Relaxed structures from a DFT study of the intrinsic stacking fault on (111) in a random diamond-cubic Si0.833Sn0.167 alloy

They can include metastable forms and reference structures, such as a clean host or a free molecule. Learned potentials proposed many of the starting structures, and made any amorphous part.

The alloy (Si120Sn24), relaxed in r2SCAN:
144
Lattice="11.9294 -6.8875 0 0 13.7749 0 1.9882 1.1479 19.5209" pbc="T T T"
Si 1.988 1.118 0.151
Si 3.771 11.547 0.213
Si 10.01 1.224 0.412
Si 0.061 4.637 0.376
Si 11.921 4.556 0.393
Si 8.138 4.695 0.354
Si 9.991 7.974 0.412
Si 1.942 8.05 0.415
Sn 8.059 -2.224 0.526
Si 5.873 1.03 0.472
Si 3.842 4.626 0.498
Sn 5.989 7.887 0.478
Sn 2.064 1.063 2.686
Si 7.981 4.797 2.711
Si 11.942 -2.101 2.764
Si 5.871 1.072 2.833
Si 10.106 1.108 2.764
Si 11.837 4.512 2.794
Si 9.756 7.95 2.79
Si 1.998 8.02 2.831
Sn 3.997 11.379 2.778
Si 3.991 4.652 2.888
Si 5.973 8.026 3.025
Si 7.989 -2.293 3.055
Sn 7.999 2.354 3.413
Sn 11.788 -4.507 3.595
Si 4.056 2.359 3.641
Si 9.926 5.732 3.644
Si 1.838 12.473 3.589
Si 6.043 -1.135 3.735
Si 9.969 -1.088 3.651
Si 11.965 2.267 3.662
Si 1.984 5.789 3.65
Si 6.021 5.767 3.65
Si 3.966 8.995 3.719
Si 7.914 9.176 3.736
Si 3.824 2.268 5.994
Si 6.133 5.843 6.048
Si 6.008 -1.369 6.087
Si 9.93 -1.134 6.061
Si 11.937 2.284 6.097
Si 9.956 5.788 6.059
Si 1.844 5.867 6.052
Si 3.995 9.082 6.109
Si 7.981 9.172 6.128
Sn 1.941 12.592 6.148
Si 11.866 -4.53 6.153
Sn 8.108 2.392 6.155
Si 11.861 -2.262 6.751
Si 9.95 8.043 6.806
Si 8.017 -2.342 6.904
Si 1.893 1.297 6.919
Sn 4.001 4.67 6.882
Si 6.007 8.049 6.926
Si 1.972 8.103 6.904
Si 4.083 11.314 6.884
Sn 5.857 1.035 6.959
Si 10.118 1.043 7.008
Si 11.741 4.5 6.956
Si 8.028 4.806 6.994
Si 4.113 11.414 9.247
Si 7.895 -2.276 9.327
Sn 11.783 -2.305 9.311
Si 2.056 1.294 9.301
Si 11.771 4.5 9.339
Si 2.005 8.246 9.304
Si 9.939 1.141 9.417
Si 4.226 4.548 9.445
Si 7.984 4.579 9.38
Si 5.945 8.016 9.363
Sn 9.903 7.973 9.383
Si 6.007 1.118 9.505
Si 5.955 -1.166 10.064
Si 4.063 2.287 10.082
Si 4.009 9.236 10.117
Si 9.733 -1.086 10.237
Si 7.971 2.312 10.179
Si 11.909 2.303 10.172
Si 6.112 5.744 10.191
Sn 2.131 5.826 10.154
Si 7.801 9.261 10.211
Sn 2 12.612 10.152
Si 12.035 -4.665 10.264
Si 9.904 5.576 10.28
Si 11.941 2.473 12.545
Si 3.922 9.299 12.499
Si 11.866 -4.641 12.621
Sn 5.925 -1.218 12.639
Si 9.777 -1.215 12.598
Sn 3.994 2.279 12.623
Si 8.056 2.345 12.592
Si 6.195 5.683 12.557
Si 7.887 9.134 12.595
Si 1.939 5.615 12.658
Si 9.958 5.755 12.65
Si 1.924 12.63 12.757
Si 9.858 -3.502 13.329
Sn 4.041 6.86 13.293
Si 7.997 0.101 13.401
Sn 11.862 0.06 13.429
Si 1.843 3.416 13.362
Si 6.137 3.483 13.45
Si 9.984 3.52 13.399
Si 8.019 6.907 13.419
Si 1.972 10.364 13.434
Si 11.898 6.881 13.456
Si 5.914 10.13 13.477
Si 3.831 -0.09 13.602
Si 9.795 -3.529 15.704
Si 7.838 -0.039 15.734
Si 6.087 3.421 15.837
Si 9.965 3.619 15.77
Si 7.974 6.924 15.837
Si 11.909 6.867 15.843
Si 5.888 10.268 15.848
Si 1.953 10.375 15.846
Sn 2.125 3.31 15.89
Si 3.953 -0.088 15.956
Si 11.981 0.143 15.982
Sn 4.031 6.937 16.008
Si 7.859 -2.324 16.336
Si 7.992 4.651 16.531
Si 5.951 1.119 16.584
Si 9.955 8.019 16.59
Sn 9.832 1.258 16.745
Si 11.924 4.631 16.654
Si 3.945 11.416 16.674
Sn 11.813 -2.279 16.756
Si 1.961 0.914 16.753
Si 4.2 4.518 16.79
Si 6.131 8.115 16.796
Si 1.925 8.185 16.769
Sn 7.849 -2.236 18.879
Si 5.941 1.148 18.961
Si 10.11 8.013 18.966
Si 3.991 4.571 19.147
Sn 7.966 4.629 19.125
Si 11.988 4.608 19.079
Si 5.824 7.968 19.146
Si 1.962 8.076 19.119
Si 3.885 11.437 19.068
Si 1.99 14.844 19.12
Si 12.088 -2.38 19.29
Si 9.96 1.353 19.299

The alloy (Si120Sn24), relaxed in r2SCAN:
144
Lattice="11.9294 -6.8875 0 0 13.7749 0 -1.9882 1.1479 19.5206" pbc="T T T"
Si 2 1.126 0.2
Si 3.782 11.547 0.185
Si 5.874 1.038 0.44
Si 10.003 1.232 0.417
Si 0.065 4.64 0.401
Si 8.137 4.691 0.373
Si 1.945 8.048 0.406
Si 9.993 7.968 0.396
Si -0.017 11.443 0.396
Sn 8.047 -2.209 0.549
Si 3.845 4.621 0.46
Sn 5.979 7.881 0.484
Si 7.975 4.788 2.739
Sn 4.018 11.39 2.74
Sn 2.093 1.096 2.757
Si 5.877 1.089 2.787
Si 10.104 1.122 2.771
Si 4.008 4.646 2.835
Si 0.034 4.796 2.797
Si 9.759 7.937 2.761
Si 2.015 8.019 2.818
Si -0.101 11.398 2.796
Si 5.962 8.019 3.035
Si 7.976 -2.266 3.086
Sn 7.985 2.344 3.45
Si 1.852 12.46 3.532
Sn -0.167 2.382 3.596
Si 5.993 5.75 3.649
Si 2.048 5.784 3.64
Si 0.055 9.145 3.649
Si 9.982 -1.07 3.657
Si 4.127 2.394 3.676
Si 9.916 5.739 3.675
Si 3.96 9.025 3.713
Si 7.926 9.169 3.684
Si 6.012 -1.079 3.751
Si 2.167 5.83 6.039
Si 5.913 -1.151 6.127
Si 9.848 -1.047 6.057
Si -0.189 2.257 6.142
Si 4.136 2.428 6.064
Si 6.001 5.776 6.055
Si 9.888 5.75 6.113
Si 0.026 9.108 6.077
Si 3.999 9.131 6.105
Si 7.945 9.173 6.054
Sn 1.974 12.424 6.07
Sn 7.94 2.33 6.207
Si 7.911 -2.291 6.71
Si 5.975 8.029 6.751
Sn 2.021 1.262 6.917
Sn 0.035 4.665 6.918
Si 4.088 4.659 6.907
Si 9.854 8.02 6.93
Si 2.036 8.054 6.933
Si -0.183 11.336 6.911
Si 5.849 1.073 7.034
Si 10.056 1.12 6.962
Si 7.909 4.769 6.974
Si 4.112 11.324 6.965
Si 9.992 -5.633 9.31
Sn 7.811 -2.324 9.281
Si 9.984 1.335 9.336
Si 4.011 4.545 9.333
Si 7.829 4.558 9.345
Sn 5.927 7.976 9.341
Si 0.079 11.411 9.258
Si 5.895 1.15 9.436
Si 1.967 8.015 9.369
Si 3.918 11.469 9.354
Si 2.051 1.136 9.475
Si 0.25 4.549 9.47
Si 1.963 12.61 10.009
Si 0.081 2.271 10.056
Si 7.923 2.316 10.114
Si 0.037 9.235 10.141
Si 5.759 -1.095 10.233
Sn 10.073 -1.082 10.175
Si 3.973 2.322 10.231
Si 2.152 5.735 10.174
Sn 9.956 5.729 10.237
Si 3.829 9.241 10.224
Si 5.919 5.58 10.251
Si 8.051 9.097 10.258
Si 7.962 2.476 12.505
Si 2.229 5.678 12.545
Si -0.048 9.299 12.515
Si 5.807 -1.219 12.596
Sn 0.015 2.269 12.606
Si 4.072 2.351 12.622
Si 5.975 5.755 12.631
Si 3.917 9.126 12.603
Si 7.887 9.128 12.617
Sn 1.941 12.563 12.6
Si 9.887 -1.284 12.673
Si 9.876 5.741 12.812
Sn 0.07 6.85 13.284
Si 5.887 10.27 13.334
Si 9.796 -3.484 13.363
Si 4.016 0.095 13.393
Sn 7.887 0.068 13.421
Si 6.014 3.523 13.387
Si 9.92 3.465 13.441
Si 4.045 6.902 13.42
Si 2.149 3.485 13.454
Si 7.912 6.881 13.466
Si 1.946 10.141 13.471
Si -0.136 13.686 13.613
Si 3.857 -0.041 15.728
Si 5.826 10.244 15.71
Si 2.102 3.425 15.837
Si 5.995 3.621 15.757
Si 3.999 6.922 15.832
Si 1.916 10.275 15.843
Sn 10.074 -3.582 15.892
Si 9.902 3.48 15.852
Si 7.93 6.87 15.856
Si 8.005 0.146 15.976
Sn 0.052 6.932 16.003
Si -0.017 13.689 15.961
Si 3.888 11.449 16.336
Si 4.018 4.65 16.515
Si 1.971 1.124 16.583
Si 5.973 8.017 16.6
Sn 5.854 1.258 16.731
Si 7.945 4.631 16.657
Si -0.033 11.415 16.673
Sn 7.837 -2.272 16.769
Si 9.876 1.292 16.778
Si 0.213 4.514 16.793
Si 9.92 7.801 16.763
Si 2.152 8.117 16.779
Sn 3.884 11.531 18.876
Si 1.96 1.156 18.958
Si 6.126 8.008 18.975
Si 9.91 1.187 19.13
Si 0.007 4.567 19.147
Sn 3.997 4.633 19.104
Si 8.006 4.611 19.079
Si 1.845 7.968 19.127
Si 9.955 7.96 19.133
Si -0.094 11.439 19.069
Si 8.105 -2.37 19.312
Si 5.983 1.356 19.285

The alloy (Si120Sn24), relaxed in r2SCAN:
144
Lattice="11.9294 -6.8875 0 0 13.7749 0 0 -2.2958 19.5194" pbc="T T T"
Si 1.995 1.134 0.204
Si 3.785 11.548 0.228
Si 9.995 -5.794 0.419
Si 5.874 1.036 0.434
Si 10.01 1.218 0.426
Si 11.913 4.547 0.372
Si 0.064 4.635 0.375
Si 8.127 4.688 0.366
Si 1.939 8.035 0.416
Sn 8.064 -2.215 0.535
Si 3.841 4.619 0.471
Sn 5.992 7.873 0.467
Si 7.959 4.789 2.73
Si 9.764 -5.806 2.798
Sn 4.032 -2.384 2.798
Sn 2.085 1.113 2.762
Si 5.888 1.09 2.779
Si 10.116 1.098 2.783
Si 11.828 4.5 2.754
Si 0.026 4.78 2.764
Si 1.999 7.993 2.835
Si 3.994 4.645 2.851
Si 5.977 8.013 3.009
Si 8.003 -2.273 3.068
Sn 8 2.338 3.418
Si 1.833 -1.306 3.501
Si 9.926 5.736 3.604
Si 7.899 -4.584 3.724
Sn 11.777 -4.478 3.664
Si 6.077 -1.069 3.745
Si 10.001 -1.103 3.68
Si 4.137 2.391 3.679
Si 2.006 5.747 3.662
Si 5.975 5.76 3.661
Si 3.972 8.982 3.678
Si 0.046 9.152 3.663
Sn 1.817 -1.242 6.029
Si 9.897 5.778 6.001
Si 4 8.946 6.049
Si 7.902 -4.573 6.11
Si 6.139 -1.062 6.111
Si 9.99 -1.131 6.103
Si 4.144 2.422 6.067
Si 1.99 5.709 6.081
Si 5.956 5.767 6.074
Si 0.005 9.127 6.103
Si 11.732 -4.416 6.234
Sn 8.001 2.33 6.166
Si 9.855 -5.736 6.773
Si 7.935 4.787 6.827
Sn 4.131 -2.427 6.918
Si 8.031 -2.279 6.933
Si 11.915 -2.188 6.942
Sn 1.988 1.342 6.928
Si 11.677 4.481 6.943
Si 4.015 4.647 6.924
Si 1.994 7.978 6.852
Si 5.98 7.984 6.903
Si 5.913 1.119 7.014
Si 10.066 1.055 6.963
Si 2.103 7.988 9.227
Sn 9.779 -5.792 9.33
Si 9.853 1.058 9.335
Si 0.02 4.817 9.329
Si 5.885 8.047 9.324
Si 0.02 11.572 9.304
Si 7.93 -2.279 9.378
Si 5.965 1.08 9.397
Si 3.953 4.581 9.364
Sn 7.908 4.572 9.391
Si 4.044 -2.337 9.475
Si 2.236 1.106 9.469
Si 2.064 -1.185 10.014
Sn 0.124 2.378 10.145
Si 2.023 5.811 10.118
Si 3.953 9.164 10.055
Si 7.732 -4.522 10.206
Si 5.976 -1.154 10.224
Si 9.915 -1.139 10.167
Si 7.922 2.127 10.201
Si 4.122 2.301 10.201
Si 5.798 5.824 10.229
Sn 0.028 9.158 10.221
Si 10.044 5.643 10.308
Si 9.947 -0.973 12.54
Si 1.938 5.867 12.501
Si 7.781 -4.652 12.579
Sn 2.004 -1.183 12.575
Si 6.067 -1.109 12.617
Si 4.208 2.244 12.562
Si 7.974 2.31 12.599
Si 5.896 5.695 12.604
Sn 3.928 9.114 12.634
Si 11.873 -4.718 12.65
Si 9.879 5.686 12.651
Si 11.87 2.294 12.802
Sn 2.047 3.421 13.281
Si 7.868 6.837 13.329
Si 11.797 -6.918 13.352
Si 6.002 -3.35 13.412
Sn 9.868 -3.386 13.423
Si 4.137 0.036 13.436
Si 11.911 0.025 13.446
Si 7.996 0.084 13.385
Si 6.042 3.463 13.406
Si 9.904 3.431 13.466
Si 3.927 6.693 13.486
Si 1.847 10.246 13.617
Si 5.844 -3.486 15.744
Si 7.807 6.805 15.706
Si 4.089 -0.025 15.824
Si 7.977 0.181 15.754
Si 5.993 3.48 15.825
Sn 0.143 -0.136 15.88
Si 11.893 0.039 15.858
Si 9.922 3.419 15.855
Si 3.902 6.827 15.854
Si 9.991 -3.303 15.974
Sn 2.038 3.494 15.998
Si 1.967 10.245 15.968
Si 5.873 8.004 16.349
Si 6 1.206 16.507
Si 3.955 -2.323 16.592
Si 7.97 4.574 16.594
Sn 7.845 -2.184 16.732
Si 9.929 1.181 16.659
Si 1.96 7.969 16.684
Sn 9.829 -5.724 16.75
Si 11.861 -2.152 16.772
Si 2.208 1.073 16.782
Si 11.906 4.362 16.765
Si 4.142 4.666 16.782
Sn 5.868 8.09 18.889
Si 3.943 -2.294 18.97
Si 8.13 4.562 18.971
Si 11.898 -2.262 19.119
Si 1.999 1.124 19.135
Sn 5.977 1.187 19.096
Si 9.989 1.155 19.081
Si 3.835 4.518 19.132
Si 1.905 7.988 19.08
Si 0.01 11.407 19.139
Si 10.1 -5.821 19.287
Si 7.975 -2.091 19.286

The alloy (Si120Sn24), relaxed in r2SCAN:
144
Lattice="11.9294 -6.8875 0 0 13.7749 0 -1.9882 1.1479 19.5183" pbc="T T T"
Si 2.006 1.122 0.191
Si 3.779 11.551 0.232
Si 10.008 1.228 0.439
Si 0.065 4.636 0.403
Si 8.13 4.69 0.387
Si 9.99 7.968 0.41
Si 1.948 8.057 0.414
Si -0.01 11.444 0.376
Sn 8.074 -2.213 0.533
Si 5.882 1.023 0.455
Si 3.831 4.627 0.452
Sn 5.974 7.871 0.495
Sn 2.105 1.089 2.743
Si 5.897 1.07 2.804
Si 10.113 1.114 2.8
Si 3.98 4.655 2.828
Si 0.026 4.784 2.798
Si 7.965 4.792 2.753
Si 9.754 7.945 2.781
Si 2.011 8.03 2.824
Si -0.092 11.402 2.768
Sn 4.025 11.39 2.8
Si 5.952 8.007 3.045
Si 8.014 -2.279 3.066
Sn 7.995 2.347 3.45
Si 1.844 12.468 3.545
Sn -0.144 2.367 3.59
Si 4.137 2.398 3.638
Si 9.933 5.731 3.647
Si 2.01 5.799 3.638
Si 9.999 -1.085 3.699
Si 5.959 5.738 3.656
Si 3.964 9.012 3.738
Si 0.06 9.166 3.652
Si 7.897 9.176 3.688
Si 6.078 -1.116 3.751
Si 4.132 2.446 5.987
Si 5.927 5.762 6.046
Si 1.997 5.938 6.017
Si 7.921 9.147 6.038
Si 6.132 -1.276 6.1
Si 10.02 -1.149 6.108
Si -0.16 2.254 6.127
Si 9.886 5.729 6.051
Si 3.994 9.149 6.116
Si 0.021 9.155 6.064
Sn 1.846 12.543 6.07
Sn 7.96 2.298 6.192
Si 9.858 -3.453 6.722
Si 7.905 6.871 6.705
Sn 4.129 0.073 6.941
Sn 1.972 3.504 6.872
Si 10.102 3.508 6.919
Si 0.026 6.927 6.896
Si 4 6.913 6.893
Si 1.997 10.128 6.944
Si 5.972 10.263 6.897
Si -0.209 13.822 6.91
Si 8.011 -0.158 6.97
Si 5.896 3.602 7.008
Si 0.173 0.001 9.241
Sn 9.933 -3.584 9.271
Si 7.769 0.079 9.337
Si 9.995 3.304 9.287
Si 3.951 6.884 9.322
Sn 7.796 6.882 9.28
Si 0.199 6.988 9.303
Si 2.012 10.305 9.32
Si 5.867 10.368 9.337
Si 5.9 3.474 9.401
Si 3.997 0.04 9.511
Si 2.098 3.463 9.451
Si 0.206 2.196 10.046
Si 2.051 12.588 9.995
Sn 9.956 -0.983 10.128
Si 7.916 2.358 10.088
Si 0.06 9.213 10.124
Si 5.905 -1.154 10.194
Si 2.055 5.739 10.153
Si 5.766 5.678 10.246
Si 3.94 9.157 10.151
Si 7.743 9.247 10.244
Si 4.014 2.3 10.261
Sn 10.08 5.688 10.277
Si 7.959 2.478 12.504
Si 2.204 5.69 12.545
Si -0.054 9.293 12.513
Si 9.892 -1.278 12.641
Si 5.844 -1.234 12.592
Sn 0.034 2.252 12.6
Si 5.945 5.783 12.636
Si 3.938 9.119 12.576
Si 7.825 9.149 12.62
Sn 1.939 12.58 12.596
Si 4.077 2.344 12.657
Si 9.873 5.739 12.843
Si 9.785 -3.49 13.299
Sn 0.055 6.853 13.31
Si 4.038 0.08 13.395
Sn 7.903 0.07 13.441
Si 6.013 3.54 13.385
Si 4.022 6.911 13.438
Si 1.955 10.142 13.437
Si 5.866 10.279 13.386
Si 2.148 3.493 13.467
Si 9.916 3.462 13.453
Si 7.896 6.893 13.456
Si -0.138 13.684 13.635
Si 3.869 -0.052 15.732
Si 5.807 10.247 15.748
Sn 10.072 -3.587 15.839
Si 2.103 3.426 15.847
Si 5.995 3.633 15.757
Si 3.987 6.922 15.846
Si 1.922 10.275 15.822
Si 9.902 3.48 15.864
Si 7.927 6.875 15.852
Si 8.011 0.149 15.991
Sn 0.042 6.931 16.023
Si -0.011 13.691 15.976
Si 3.879 11.45 16.372
Si 4.017 4.649 16.53
Si 1.984 1.119 16.586
Si 5.968 8.013 16.61
Sn 5.858 1.266 16.73
Si 7.944 4.635 16.663
Si -0.023 11.413 16.669
Sn 7.849 -2.28 16.754
Si 9.876 1.297 16.798
Si 0.203 4.505 16.785
Si 9.919 7.81 16.755
Si 2.146 8.123 16.776
Sn 3.877 11.533 18.913
Si 1.97 1.146 18.963
Si 6.125 8.003 18.983
Si 9.914 1.188 19.146
Si 0.001 4.561 19.139
Sn 3.993 4.625 19.122
Si 8.004 4.608 19.089
Si 1.841 7.974 19.122
Si 9.954 7.965 19.128
Si -0.081 11.44 19.065
Si 8.121 -2.382 19.293
Si 5.993 1.356 19.284

The alloy (Si120Sn24), relaxed in r2SCAN:
144
Lattice="11.9294 -6.8875 0 0 13.7749 0 0 -2.2958 19.5212" pbc="T T T"
Si 1.998 1.13 0.204
Si 3.787 11.552 0.241
Si 9.997 -5.804 0.413
Si 10.007 1.229 0.428
Si 0.066 4.627 0.398
Si 11.916 4.551 0.381
Si 8.126 4.687 0.379
Si 1.947 8.057 0.414
Sn 8.071 -2.216 0.514
Si 5.884 1.023 0.452
Si 3.833 4.63 0.456
Sn 5.979 7.871 0.489
Si 7.961 4.784 2.743
Si 9.764 -5.828 2.786
Sn 4.03 -2.381 2.81
Sn 2.088 1.106 2.757
Si 5.899 1.069 2.801
Si 10.112 1.113 2.782
Si 11.834 4.508 2.769
Si 3.983 4.657 2.832
Si 0.025 4.766 2.795
Si 2.007 8.027 2.828
Si 8.011 -2.289 3.045
Si 5.962 8.003 3.039
Si 1.839 -1.298 3.531
Sn 7.998 2.342 3.452
Si 4.137 2.4 3.635
Si 9.926 5.727 3.63
Si 2.003 5.792 3.634
Si 7.907 -4.604 3.693
Sn 11.773 -4.52 3.666
Si 9.991 -1.09 3.655
Si 5.966 5.738 3.659
Si 3.972 9.007 3.724
Si 0.048 9.161 3.661
Si 6.093 -1.113 3.751
Si 7.933 -4.629 6.048
Si 10.011 -1.153 6.045
Si 4.133 2.444 5.983
Si 9.868 5.722 6.022
Si 1.982 5.924 6.011
Si 6.163 -1.273 6.099
Sn 1.836 -1.22 6.053
Si 11.927 2.264 6.081
Si 5.936 5.759 6.051
Si 4.006 9.141 6.094
Si 11.75 -4.639 6.225
Sn 7.97 2.285 6.195
Si 7.913 6.869 6.733
Si 9.84 -3.413 6.765
Si 11.689 -6.885 6.937
Si 5.987 -3.507 6.88
Si 11.918 0.011 6.862
Sn 4.143 0.06 6.906
Sn 1.983 3.5 6.908
Si 10.081 3.532 6.942
Si 3.991 6.898 6.867
Si 2 10.129 6.879
Si 8.052 -0.167 6.988
Si 5.908 3.591 6.994
Si 2.13 10.323 9.223
Si 5.908 -3.396 9.311
Sn 9.774 -3.315 9.332
Si 0.027 -0.242 9.277
Si 9.865 3.479 9.322
Si 0.023 6.792 9.257
Si 3.944 6.879 9.284
Sn 7.906 6.853 9.33
Si 7.941 0.06 9.383
Si 5.929 3.451 9.379
Si 4.045 0.034 9.47
Si 2.209 3.509 9.49
Si 2.093 -1.219 9.95
Si 3.998 9.159 9.999
Sn 0.099 2.183 10.125
Si 7.913 2.361 10.13
Si 1.994 5.787 10.139
Si 5.993 -1.133 10.198
Si 9.942 -0.914 10.202
Si 4.087 2.272 10.229
Si 10.021 5.642 10.226
Si 5.781 5.656 10.217
Sn 0.047 9.186 10.215
Si 7.731 -4.527 10.26
Sn 2.007 -1.185 12.535
Si 1.922 5.876 12.53
Si 7.787 -4.655 12.63
Si 6.07 -1.111 12.615
Si 9.962 -0.929 12.578
Si 4.202 2.236 12.6
Si 7.966 2.36 12.573
Si 5.89 5.673 12.612
Si 9.859 5.684 12.611
Sn 3.942 9.145 12.599
Si 11.872 -4.757 12.651
Si 11.865 2.305 12.808
Si 11.788 -6.949 13.346
Sn 2.03 3.415 13.297
Si 7.86 6.825 13.348
Sn 9.888 -3.375 13.42
Si 6.007 -3.343 13.433
Si 4.134 0.023 13.449
Si 7.988 0.121 13.368
Si 6.035 3.461 13.441
Si 11.916 0.048 13.491
Si 9.899 3.446 13.465
Si 3.928 6.714 13.465
Si 1.852 10.254 13.603
Si 7.97 0.204 15.744
Si 7.806 6.8 15.722
Si 5.845 -3.484 15.761
Si 4.087 -0.031 15.836
Si 5.99 3.476 15.849
Si 3.905 6.841 15.84
Sn 0.141 -0.154 15.872
Si 11.897 0.053 15.89
Si 9.918 3.43 15.858
Si 10.005 -3.295 15.976
Sn 2.028 3.492 16.013
Si 1.973 10.253 15.958
Si 5.874 8.007 16.362
Si 5.994 1.204 16.529
Si 3.958 -2.321 16.605
Si 7.964 4.575 16.613
Sn 9.838 -5.722 16.745
Sn 7.854 -2.169 16.716
Si 9.924 1.195 16.665
Si 1.968 7.984 16.687
Si 11.864 -2.143 16.798
Si 2.199 1.067 16.783
Si 11.908 4.356 16.768
Si 4.136 4.679 16.771
Sn 5.865 8.087 18.903
Si 3.948 -2.293 18.981
Si 8.12 4.563 18.987
Si 11.902 -2.258 19.147
Si 1.995 1.122 19.138
Sn 5.975 1.181 19.12
Si 9.987 1.165 19.087
Si 3.83 4.531 19.121
Si 1.909 8.004 19.08
Si 0.015 11.404 19.139
Si 10.108 -5.826 19.284
Si 7.982 -2.085 19.274

The alloy (Si120Sn24), relaxed in r2SCAN:
144
Lattice="11.9294 -6.8875 0 0 13.7749 0 1.9882 1.1479 19.5197" pbc="T T T"
Si 2.005 1.126 0.206
Si 3.78 11.555 0.246
Si 10.012 1.228 0.43
Si 0.073 4.633 0.403
Si 11.915 4.556 0.374
Si 8.133 4.692 0.379
Si 9.988 7.963 0.397
Si 1.948 8.056 0.423
Sn 8.072 -2.217 0.514
Si 5.885 1.026 0.454
Si 3.831 4.635 0.466
Sn 5.979 7.881 0.489
Si 7.969 4.792 2.746
Si 11.964 -2.109 2.8
Sn 2.097 1.096 2.761
Si 5.904 1.075 2.803
Si 10.116 1.113 2.785
Si 11.832 4.514 2.761
Si 3.979 4.669 2.843
Si 9.748 7.936 2.763
Si 2.005 8.028 2.838
Sn 4.02 11.405 2.819
Si 8.017 -2.287 3.041
Si 5.961 8.018 3.042
Sn 8.006 2.348 3.45
Sn 11.759 -4.526 3.596
Si 4.139 2.407 3.628
Si 9.935 5.73 3.64
Si 1.823 12.473 3.564
Si 6.098 -1.113 3.744
Si 9.996 -1.093 3.659
Si 11.976 2.284 3.654
Si 5.97 5.749 3.651
Si 2.002 5.803 3.681
Si 3.963 9.015 3.727
Si 7.913 9.177 3.692
Si 4.132 2.45 5.968
Si 9.883 5.736 6.041
Si 5.947 5.771 6.038
Si 7.945 9.153 6.05
Si 11.724 -4.644 6.135
Si 6.165 -1.277 6.087
Si 10.014 -1.152 6.051
Si 11.923 2.282 6.068
Si 1.974 5.937 6.082
Si 3.995 9.147 6.097
Sn 1.795 12.541 6.098
Sn 7.994 2.296 6.194
Si 7.926 6.877 6.72
Si 9.86 -3.416 6.782
Sn 4.122 0.048 6.843
Sn 1.936 3.457 6.845
Si 11.88 0.055 6.892
Si 4.022 6.916 6.888
Si 1.987 10.113 6.925
Si 5.984 10.254 6.859
Si 8.057 -0.161 6.969
Si 10.1 3.547 6.97
Si 5.922 3.598 6.961
Si 11.677 6.943 6.974
Si 11.777 0.114 9.301
Si 5.968 3.453 9.335
Si 4.092 6.92 9.308
Sn 7.944 6.864 9.307
Si 1.992 10.147 9.295
Si 5.914 10.365 9.278
Sn 9.921 -3.376 9.365
Si 4.135 0.036 9.389
Si 7.96 0.037 9.358
Si 2.027 3.218 9.405
Si 9.996 3.48 9.376
Si 11.819 6.893 9.352
Si 6.021 -1.154 10.043
Si 4.076 2.253 10.059
Si 7.971 2.342 10.122
Sn 1.938 5.705 10.08
Si 3.995 9.186 10.104
Si 11.986 -4.703 10.232
Si 9.895 -0.961 10.233
Si 11.928 2.319 10.15
Si 5.892 5.636 10.193
Si 7.777 9.259 10.248
Sn 2.024 12.584 10.186
Si 10.025 5.692 10.263
Si 11.94 2.471 12.543
Si 3.922 9.295 12.502
Si 11.844 -4.655 12.618
Sn 5.947 -1.201 12.63
Si 9.823 -1.187 12.609
Sn 4.013 2.275 12.614
Si 8.045 2.349 12.569
Si 1.922 5.599 12.619
Si 6.156 5.665 12.56
Si 7.883 9.135 12.628
Si 9.968 5.784 12.651
Si 1.916 12.622 12.79
Si 9.858 -3.488 13.346
Si 1.838 3.403 13.334
Sn 4.013 6.852 13.299
Si 8.019 0.112 13.402
Si 9.979 3.533 13.37
Si 8.001 6.897 13.409
Sn 11.892 0.07 13.47
Si 6.137 3.479 13.47
Si 11.9 6.887 13.492
Si 5.909 10.144 13.476
Si 1.971 10.357 13.451
Si 3.838 -0.093 13.6
Si 9.796 -3.522 15.721
Si 7.845 -0.034 15.737
Si 9.961 3.627 15.748
Si 7.964 6.915 15.827
Si 5.887 10.279 15.845
Sn 2.123 3.304 15.864
Si 6.09 3.416 15.852
Si 11.913 6.874 15.871
Si 1.955 10.373 15.865
Si 3.959 -0.086 15.955
Si 11.997 0.146 16.012
Sn 4.015 6.929 16.015
Si 7.857 -2.319 16.351
Si 7.993 4.649 16.537
Si 5.951 1.116 16.593
Si 9.942 8.016 16.593
Sn 9.839 1.267 16.734
Si 11.915 4.629 16.656
Si 3.949 11.421 16.684
Sn 11.824 -2.283 16.764
Si 1.973 0.921 16.764
Si 4.189 4.506 16.786
Si 6.122 8.117 16.774
Si 1.929 8.189 16.803
Sn 7.848 -2.237 18.896
Si 5.94 1.148 18.972
Si 10.097 8.004 18.969
Si 3.985 4.563 19.142
Sn 7.967 4.63 19.129
Si 11.978 4.605 19.08
Si 5.819 7.976 19.125
Si 1.966 8.076 19.15
Si 3.894 11.444 19.08
Si 2.006 14.852 19.132
Si 12.1 -2.384 19.298
Si 9.971 1.357 19.285
